Relaxed point defects in AgSbSiO5 (Pnna)

Each is one defect in a periodic cell, named by the atoms that it adds and removes. Nearby atoms may have rearranged, and its site needn't be the most stable one. Unless it was free, the lattice is the bulk crystal's, which may come from another functional.

Sb in place of one Ag atom (Ag15O80Sb17Si16, charge +2), loosely relaxed in r2SCAN:
128
Lattice="0 10.7609 -6.2761 0 10.7609 6.2761 12.7549 0 0" pbc="T T T"
O 4.437 10.648 -5.792
O 1.856 10.88 -5.794
Si 9.506 10.804 -5.724
O 6.556 12.124 -4.926
O 6.629 9.421 -4.847
O 12.409 11.925 -4.761
O 9.612 12.135 -4.8
Sb 8.05 8.059 -4.699
O 9.415 9.533 -4.701
O 12.739 9.456 -4.735
Si 5.594 13.425 -4.683
O 1.846 8.46 -3.471
O 4.601 13.156 -3.436
Sb 1.026 10.792 -3.331
Ag 5.003 10.138 -3.231
Sb 6.442 5.343 -3.11
Sb 0.059 5.379 -3.116
Sb 6.468 16.08 -3.132
Ag 7.936 11.951 -2.898
O 8.118 8.37 -2.774
O 10.912 13.227 -2.815
Si 3.258 5.389 -2.683
Si 3.274 16.184 -2.71
O 8.353 5.276 -2.587
O 10.908 5.527 -2.587
O 8.376 16.011 -2.621
O 10.945 16.214 -2.63
Ag 10.008 9.906 -2.504
O 0.316 14.623 -1.868
O 0.278 3.936 -1.799
O 6.202 6.749 -1.753
O 3.196 17.545 -1.807
O 6.208 17.497 -1.783
O 0.39 6.703 -1.697
O 3.237 6.712 -1.713
O 6.183 14.773 -1.69
O 0.434 17.294 -1.668
O 3.307 4.124 -1.647
O 6.114 4.077 -1.639
O 0.39 9.576 -1.63
Si 11.972 13.461 -1.623
O 3.367 14.964 -1.622
Sb 4.697 2.698 -1.548
Sb 1.818 8.028 -1.541
Si 7.148 8.045 -1.517
O 3.062 9.58 -1.503
O 0.117 12.067 -1.505
Sb 4.686 13.474 -1.53
Si 7.156 18.798 -1.546
O 6.005 11.974 -1.42
O 6.112 9.271 -1.251
O 3.238 12.164 -1.316
O 10.771 10.653 -0.511
O 8.233 10.854 -0.467
Si 3.165 10.815 -0.426
O 11.028 13.763 -0.362
O 11.023 2.862 -0.348
Ag 10.754 6.312 -0.315
O 8.233 7.833 -0.33
O 8.201 18.583 -0.328
Ag 8.124 4.508 -0.195
Ag 8.122 15.202 -0.192
Ag 11.023 16.913 -0.234
Sb 12.688 10.75 0
Sb 6.33 10.715 0.067
Ag 4.767 6.082 0.21
Ag 1.709 15.344 0.155
Ag 4.683 16.875 0.19
Ag 1.881 4.371 0.261
O 1.862 18.532 0.333
O 4.583 2.97 0.366
O 1.867 7.831 0.357
O 4.667 13.828 0.369
Si 9.511 10.821 0.534
O 1.838 10.854 0.526
O 4.418 10.621 0.591
O 12.43 9.187 1.083
O 6.571 12.147 1.376
O 12.427 12.059 1.394
O 9.619 12.164 1.444
Si 0.743 8.042 1.518
O 6.624 9.4 1.495
Sb 11.061 2.724 1.559
O 9.738 4.192 1.583
Sb 8.077 8.069 1.59
O 9.418 9.557 1.564
Si 5.623 13.453 1.608
Sb 11.09 13.498 1.552
O 9.729 14.948 1.629
Si 0.868 18.78 1.563
O 12.555 3.991 1.671
O 6.789 6.585 1.672
O 9.568 6.758 1.712
O 12.51 14.877 1.684
O 6.739 17.364 1.693
O 9.535 17.515 1.727
O 6.667 3.876 1.818
O 12.583 6.722 1.756
O 12.575 17.588 1.811
O 6.712 14.635 1.894
O 1.999 5.255 2.568
O 4.571 5.446 2.589
O 1.96 16.102 2.616
O 4.544 16.194 2.606
Si 9.651 5.426 2.663
Si 9.622 16.195 2.685
O 1.637 8.466 2.792
Ag 2.058 11.603 2.79
O 4.579 13.203 2.815
Ag 4.536 9.722 2.898
Sb 0.095 5.322 3.096
Ag 8.051 11.992 3.378
O 8.191 8.315 3.511
O 10.969 13.24 3.459
Ag 10.118 9.875 3.755
Sb 1.694 8.045 4.68
O 3.012 9.53 4.749
Si 12.016 13.44 4.67
O 6.079 12.042 4.82
O 3.25 12.096 4.806
O 6.132 9.29 4.927
O 0.212 12.121 4.859
O 0.169 9.262 4.983
O 10.795 10.613 5.833
Si 3.161 10.788 5.781
O 8.262 10.851 5.792
Sb 12.717 10.736 6.18
Sb 6.34 10.721 6.254

Sb in place of one Si atom (Ag16O80Sb17Si15, charge +1), loosely relaxed in r2SCAN:
128
Lattice="0 10.7609 -6.2761 0 10.7609 6.2761 12.7549 0 0" pbc="T T T"
Si 9.579 10.746 -5.817
O 1.916 10.884 -5.757
O 4.482 10.737 -5.735
O 12.54 9.338 -4.958
O 6.629 9.374 -4.864
O 9.474 9.459 -4.814
O 6.713 11.991 -4.762
O 9.674 12.041 -4.817
O 12.474 12.059 -4.821
Sb 5.529 13.454 -4.704
O 1.782 8.336 -3.479
O 4.232 13.042 -3.404
Ag 1.73 11.812 -3.338
Ag 4.78 9.951 -3.249
Sb 6.351 5.377 -3.125
Sb 12.725 5.4 -3.139
Sb 0.013 16.127 -3.137
Ag 11.092 9.657 -2.95
O 8.168 8.361 -2.797
O 10.953 13.167 -2.795
Si 3.146 5.389 -2.74
Ag 8.704 11.529 -2.727
Si 3.195 16.146 -2.676
O 8.274 5.276 -2.573
O 10.827 5.483 -2.588
O 8.286 16.048 -2.603
O 10.861 16.245 -2.607
O 6.087 14.664 -1.963
O 3.15 4.015 -1.861
O 0.215 3.965 -1.819
O 6.139 6.829 -1.827
O 0.225 14.696 -1.806
O 3.088 6.636 -1.68
O 0.28 6.688 -1.687
O 0.333 17.407 -1.677
O 3.14 17.466 -1.715
O 6.15 17.533 -1.743
Si 11.972 2.702 -1.576
O 5.919 4.164 -1.648
Sb 1.704 8.071 -1.57
Si 7.162 8.07 -1.568
Si 11.971 13.44 -1.562
O 3.275 14.907 -1.608
Si 7.143 18.828 -1.568
O 0.28 9.454 -1.455
O 3.088 9.504 -1.459
O 5.916 11.973 -1.494
Sb 4.598 13.441 -1.496
O 6.138 9.31 -1.308
O 3.147 12.125 -1.275
O 0.215 12.177 -1.318
O 8.273 10.864 -0.564
O 10.826 10.657 -0.55
Ag 8.699 4.61 -0.409
Si 3.146 10.749 -0.397
O 10.953 2.974 -0.343
O 8.167 7.782 -0.338
O 10.953 13.732 -0.342
O 8.161 18.551 -0.346
Ag 11.092 6.477 -0.189
Ag 8.279 15.482 -0.232
Ag 11.088 16.946 -0.183
Sb 0.014 0.013 -0.002
Sb 12.724 10.74 -0.001
Sb 6.351 10.765 -0.013
Sb 6.387 21.466 0.003
Ag 4.774 6.189 0.11
Ag 1.73 4.329 0.198
Ag 1.664 15.347 0.198
O 4.239 3.088 0.261
O 1.779 7.803 0.338
Ag 4.399 17.046 0.315
O 1.786 18.523 0.34
Si 9.552 10.769 0.449
O 4.685 13.867 0.367
O 4.451 10.641 0.574
O 1.859 10.779 0.595
O 6.677 12.217 1.24
O 12.473 9.303 1.327
O 6.715 9.53 1.465
O 9.48 9.484 1.458
O 12.413 12.026 1.46
O 9.631 12.052 1.457
Sb 11.079 2.689 1.569
O 6.71 4.16 1.609
Si 0.771 8.075 1.567
Sb 8.069 8.098 1.571
Si 5.687 13.454 1.566
Sb 11.042 13.451 1.569
Si 0.774 18.826 1.568
Sb 8.069 18.805 1.57
O 9.673 4.098 1.679
O 12.474 4.08 1.684
O 9.471 6.679 1.675
O 6.624 6.775 1.726
O 9.632 14.851 1.681
O 12.414 14.875 1.677
O 6.711 17.377 1.677
O 9.479 17.419 1.682
O 12.538 6.801 1.816
O 12.476 17.597 1.808
O 6.678 14.689 1.894
O 1.861 16.121 2.542
O 1.915 5.257 2.615
O 4.481 5.403 2.591
O 4.451 16.261 2.564
Si 9.578 5.393 2.677
Si 9.552 16.133 2.69
O 1.784 8.378 2.794
Ag 4.408 9.859 2.826
O 4.679 13.044 2.761
Ag 1.666 11.555 2.936
Sb 6.387 5.439 3.128
Ag 11.086 9.966 3.32
Ag 8.252 11.427 3.362
O 8.161 8.346 3.487
O 10.954 13.17 3.48
Sb 4.603 13.456 4.629
Sb 1.702 8.071 4.705
O 3.274 11.993 4.74
O 3.141 9.435 4.849
O 0.334 9.495 4.812
O 6.148 9.359 4.885
O 0.226 12.206 4.944
O 6.089 12.219 5.068
O 10.862 10.656 5.744
O 8.288 10.851 5.74
Si 3.196 10.755 5.81

Sb in place of one Si atom (Ag16O80Sb17Si15, charge -1), loosely relaxed in r2SCAN:
128
Lattice="0 10.7609 -6.2761 0 10.7609 6.2761 12.7549 0 0" pbc="T T T"
O 4.483 10.667 -5.763
Si 9.566 10.762 -5.761
O 1.896 10.859 -5.766
O 12.501 9.274 -4.985
O 6.641 12.249 -4.991
O 6.667 9.532 -4.77
O 12.469 11.99 -4.771
Sb 8.053 8.098 -4.658
O 9.465 9.483 -4.745
O 9.67 12.04 -4.743
Sb 11.084 13.424 -4.653
O 4.694 13.389 -3.55
O 1.696 8.149 -3.535
Ag 4.717 9.271 -3.451
Ag 1.664 12.3 -3.489
Sb 6.292 5.429 -3.142
Sb 0.091 16.088 -3.125
Ag 11.261 10.054 -2.979
Ag 7.878 11.477 -2.979
Si 3.092 5.251 -2.701
O 8.099 8.377 -2.745
O 11.047 13.129 -2.74
Si 3.292 16.28 -2.7
O 8.201 5.315 -2.6
O 10.773 5.457 -2.606
O 8.364 16.069 -2.601
O 10.935 16.209 -2.586
O 0.169 3.947 -1.794
O 3.201 3.917 -1.779
O 3.188 17.618 -1.782
O 6.21 17.573 -1.794
O 6.027 4.108 -1.733
O 0.158 6.698 -1.733
O 6.102 6.808 -1.744
O 3.316 9.026 -1.693
O 3.052 12.519 -1.747
O 0.28 14.705 -1.733
O 6.225 14.819 -1.736
O 0.365 17.403 -1.712
O 2.907 6.401 -1.577
Sb 1.673 7.975 -1.616
Sb 4.703 13.549 -1.631
O 3.484 15.136 -1.571
Si 11.929 2.674 -1.548
Si 7.141 8.047 -1.483
O 5.907 11.954 -1.459
Si 11.997 13.463 -1.473
Si 7.201 18.848 -1.55
O 0.455 9.558 -1.445
O 6.143 9.272 -1.134
O 0.24 12.242 -1.108
O 10.846 10.685 -0.584
Sb 3.169 10.78 -0.592
O 8.276 10.841 -0.587
O 10.978 2.94 -0.277
Ag 10.943 6.42 -0.271
O 8.213 7.717 -0.308
O 10.918 13.794 -0.305
Ag 8.201 15.103 -0.277
O 8.161 18.586 -0.284
Ag 8.096 4.794 -0.197
Ag 11.018 16.759 -0.194
Sb 6.381 0.019 -0.002
Sb 12.752 21.502 0
Sb 12.706 10.721 0.093
Sb 6.411 10.788 0.078
Ag 1.782 4.277 0.221
Ag 4.529 6.244 0.212
Ag 1.856 15.285 0.213
Ag 4.59 17.238 0.22
O 4.643 3.026 0.276
O 1.778 7.806 0.313
O 4.583 13.695 0.302
O 1.752 18.508 0.287
Si 9.559 10.764 0.408
O 4.6 10.615 0.829
O 1.757 10.871 0.861
O 12.378 9.164 1.248
O 6.73 12.339 1.242
O 9.594 9.465 1.408
O 9.525 12.061 1.41
Si 5.688 2.793 1.489
Si 0.736 8.008 1.526
Si 5.629 13.505 1.515
Si 0.705 18.735 1.5
Sb 8.177 8.107 1.61
O 6.911 9.609 1.583
O 12.204 11.9 1.598
Sb 10.952 13.414 1.614
O 6.709 4.056 1.697
O 9.739 4.104 1.708
O 6.768 6.74 1.714
O 9.577 6.688 1.701
O 6.542 14.837 1.736
O 9.558 14.836 1.697
O 12.367 14.778 1.717
O 9.405 17.419 1.695
O 12.439 17.47 1.701
O 6.56 17.554 1.742
O 12.581 3.963 1.755
O 12.581 6.676 1.756
O 2.002 5.254 2.625
O 4.564 5.573 2.563
O 1.819 15.952 2.564
O 4.379 16.27 2.617
Si 9.654 5.393 2.697
O 4.652 13.141 2.747
Si 9.484 16.133 2.689
O 1.715 8.379 2.754
Ag 4.478 9.876 2.939
Ag 1.879 11.632 2.958
Sb 6.465 5.414 3.123
Sb 12.672 16.107 3.123
Ag 11.141 10.071 3.277
Ag 7.981 11.46 3.272
O 8.27 8.346 3.536
O 10.855 13.181 3.541
Sb 1.676 8.1 4.66
Sb 4.705 13.422 4.652
O 0.284 9.483 4.802
O 3.094 9.483 4.813
O 3.282 12.048 4.817
O 6.091 12.033 4.795
O 0.199 12.183 4.949
O 6.175 9.336 4.953
O 10.844 10.658 5.795
Si 3.19 10.764 5.822
O 8.29 10.864 5.793

Sb in place of one Si atom (Ag16O80Sb17Si15, charge +2, atomic moments summing to 0.9 μB), loosely relaxed in r2SCAN:
128
Lattice="0 10.7609 -6.2761 0 10.7609 6.2761 12.7549 0 0" pbc="T T T"
O 4.475 10.706 -5.861
Si 9.563 10.728 -5.778
O 1.905 10.894 -5.842
O 12.55 9.317 -4.985
O 6.677 9.47 -4.858
O 9.478 9.413 -4.818
O 6.558 12.038 -4.763
O 9.661 12 -4.751
O 12.468 12.043 -4.835
Sb 11.069 13.426 -4.711
Sb 5.422 13.583 -4.543
O 1.783 8.336 -3.469
Ag 1.719 11.998 -3.491
O 4.046 12.831 -3.418
Sb 6.358 5.4 -3.097
Sb 12.744 5.392 -3.128
Ag 6.202 10.615 -3.127
Sb 12.732 16.11 -3.14
Ag 11.16 9.39 -2.951
O 8.157 8.415 -2.794
O 10.956 13.153 -2.785
Si 3.152 5.398 -2.697
O 8.243 15.945 -2.655
Si 3.17 16.163 -2.698
O 8.286 5.301 -2.569
O 10.843 5.478 -2.595
Ag 9.104 11.474 -2.554
O 5.949 14.339 -2.563
O 10.815 16.202 -2.623
O 0.199 3.951 -1.8
O 3.166 4.044 -1.793
O 0.222 14.683 -1.806
O 6.146 17.406 -1.776
O 0.271 6.688 -1.692
O 3.082 6.658 -1.662
O 6.187 6.82 -1.742
O 3.272 14.907 -1.652
O 0.286 17.39 -1.667
O 3.116 17.464 -1.722
Si 11.948 2.693 -1.57
O 5.96 4.152 -1.643
Sb 1.687 8.08 -1.562
Si 7.114 18.728 -1.558
Si 7.203 8.059 -1.538
O 5.868 11.916 -1.456
Sb 4.473 13.372 -1.54
Si 11.976 13.422 -1.55
O 0.226 9.433 -1.439
O 3.05 9.481 -1.38
O 6.186 9.353 -1.328
O 0.206 12.16 -1.291
O 3.074 12.139 -1.096
O 10.786 10.678 -0.484
O 8.253 10.886 -0.48
Ag 8.887 15.425 -0.45
Ag 8.391 4.48 -0.367
O 10.92 2.923 -0.341
O 8.23 7.875 -0.319
Si 3.103 10.701 -0.331
O 10.934 13.724 -0.342
O 8.127 18.493 -0.321
Ag 11.045 6.407 -0.239
Ag 11.111 17.31 -0.186
Sb 12.698 10.72 0.022
Ag 4.603 6.467 0.15
Sb 6.346 10.753 0.106
Ag 1.728 4.201 0.227
O 4.88 14.002 0.212
Ag 1.601 15.334 0.19
O 4.228 2.983 0.28
O 1.734 7.754 0.343
O 1.806 18.519 0.329
Ag 4.161 17.101 0.423
Si 9.534 10.785 0.54
O 4.437 10.6 0.621
O 1.82 10.726 0.664
O 12.424 9.269 1.326
O 6.635 12.25 1.266
O 6.638 4.254 1.367
O 6.686 9.49 1.51
O 12.411 12.025 1.478
O 9.618 12.092 1.507
Si 5.705 13.545 1.54
O 9.42 6.63 1.649
Si 0.716 8.036 1.557
Sb 8.082 8.105 1.597
O 9.469 9.506 1.557
Sb 11.068 13.457 1.579
Si 0.803 18.823 1.57
Sb 8.072 18.778 1.579
O 9.644 4.042 1.658
O 12.465 4.045 1.689
O 6.573 6.841 1.668
O 12.457 14.847 1.697
O 9.66 14.866 1.667
O 9.497 17.428 1.699
O 12.464 6.775 1.822
O 6.65 17.471 1.757
O 12.505 17.589 1.808
O 6.717 14.741 1.91
O 4.441 5.409 2.542
O 1.882 5.259 2.613
Si 9.554 5.341 2.637
O 1.879 16.106 2.569
O 4.456 16.277 2.606
O 4.616 13.22 2.693
Si 9.562 16.131 2.697
O 1.74 8.315 2.782
Ag 4.223 9.734 2.773
Ag 1.684 11.739 2.887
Sb 6.38 5.444 2.982
Ag 11.056 9.74 3.372
O 8.164 8.214 3.516
O 10.903 13.203 3.494
Ag 8.683 11.798 3.643
Sb 4.62 13.478 4.616
Sb 1.658 8.059 4.691
O 3.286 12.005 4.652
O 0.256 9.442 4.809
O 3.083 9.439 4.771
O 6.136 9.257 4.922
O 0.19 12.182 4.911
O 6.118 12.208 4.937
Si 3.181 10.767 5.722
O 10.83 10.655 5.766
O 8.272 10.877 5.776
Sb 6.341 10.735 6.172
Sb 12.753 10.759 6.251
